Relaxed structures: LaScP

Films of LaScP with (100) faces were cut to different thicknesses. Each has the bulk's composition, and bare surfaces. Indices refer to the conventional cell of the ordered crystal (I4/mmm). The in-plane lattice was held at the bulk's, and all atoms relaxed.

The (100) surface of LaScP (I4/mmm), 4.2 Å film, relaxed in r2SCAN:
12
Lattice="4.2388 0 0 0 15.8182 0 0 0 15.0838" pbc="T T F"
Sc 0 7.909 5.963
La 2.119 4.871 6.29
La 2.119 10.948 6.29
Sc 0 0 6.844
P 2.119 1.813 7.211
P 2.119 14.006 7.211
P 0 6.096 7.873
P 0 9.722 7.873
Sc 2.119 7.909 8.24
La 0 3.038 8.794
La 0 12.78 8.794
Sc 2.119 0 9.121

The (100) surface of LaScP (I4/mmm), 4.2 Å film, relaxed in PBEsol:
12
Lattice="4.1676 0 0 0 15.5985 0 0 0 15.0838" pbc="T T F"
Sc 0 7.799 5.948
La 2.084 4.774 6.303
La 2.084 10.824 6.303
Sc 0 0 6.857
P 2.084 1.781 7.231
P 2.084 13.818 7.231
P 0 6.018 7.853
P 0 9.58 7.853
Sc 2.084 7.799 8.226
La 0 3.025 8.781
La 0 12.573 8.781
Sc 2.084 0 9.135

The (100) surface of LaScP (I4/mmm), 6.3 Å film, relaxed in r2SCAN:
18
Lattice="4.2388 0 0 0 15.8182 0 0 0 17.1676" pbc="T T F"
Sc 0 0 6.194
La 2.119 5.01 6.544
Sc 0 7.909 6.499
La 2.119 10.808 6.544
P 2.119 1.789 6.588
P 2.119 14.029 6.588
Sc 2.119 0 8.584
La 0 2.762 8.584
P 0 6.054 8.584
Sc 2.119 7.909 8.584
P 0 9.765 8.584
La 0 13.056 8.584
P 2.119 1.789 10.579
La 2.119 5.01 10.624
La 2.119 10.808 10.624
P 2.119 14.029 10.579
Sc 0 7.909 10.668
Sc 0 0 10.973

The (100) surface of LaScP (I4/mmm), 6.3 Å film, relaxed in PBEsol:
18
Lattice="4.1676 0 0 0 15.5985 0 0 0 17.1676" pbc="T T F"
Sc 0 0 6.203
P 2.084 1.779 6.607
La 2.084 4.936 6.592
Sc 0 7.799 6.559
La 2.084 10.662 6.592
P 2.084 13.82 6.607
Sc 2.084 0 8.584
La 0 2.708 8.584
P 0 5.931 8.584
Sc 2.084 7.799 8.584
P 0 9.667 8.584
La 0 12.89 8.584
P 2.084 1.779 10.561
La 2.084 4.936 10.575
Sc 0 7.799 10.609
La 2.084 10.662 10.575
P 2.084 13.82 10.561
Sc 0 0 10.965

The (100) surface of LaScP (I4/mmm), 8.3 Å film, relaxed in r2SCAN:
24
Lattice="4.2388 0 0 0 15.8182 0 0 0 19.2513" pbc="T T F"
Sc 0 7.909 6.294
Sc 0 0 6.363
La 2.119 4.979 6.418
La 2.119 10.839 6.418
P 2.119 1.786 6.709
P 2.119 14.032 6.709
P 0 6.069 8.404
Sc 2.119 7.909 8.415
P 0 9.749 8.404
La 0 2.792 8.63
La 0 13.026 8.63
Sc 2.119 0 8.707
Sc 0 7.909 10.544
La 2.119 5.117 10.621
La 2.119 10.702 10.621
Sc 0 0 10.837
P 2.119 1.84 10.847
P 2.119 13.978 10.847
P 0 6.123 12.543
P 0 9.695 12.543
La 0 2.93 12.833
La 0 12.888 12.833
Sc 2.119 7.909 12.888
Sc 2.119 0 12.957

The (100) surface of LaScP (I4/mmm), 8.3 Å film, relaxed in PBEsol:
24
Lattice="4.1676 0 0 0 15.5985 0 0 0 19.2513" pbc="T T F"
Sc 0 7.799 6.33
Sc 0 0 6.409
La 2.084 4.864 6.474
La 2.084 10.734 6.474
P 2.084 1.766 6.772
P 2.084 13.833 6.772
P 0 5.955 8.372
Sc 2.084 7.799 8.378
P 0 9.644 8.372
La 0 2.724 8.682
La 0 12.875 8.682
Sc 2.084 0 8.764
Sc 0 7.799 10.487
La 2.084 5.076 10.57
La 2.084 10.523 10.57
Sc 0 0 10.873
P 2.084 1.844 10.88
P 2.084 13.754 10.88
P 0 6.034 12.479
P 0 9.565 12.479
La 0 2.935 12.777
Sc 2.084 7.799 12.843
La 0 12.664 12.777
Sc 2.084 0 12.921
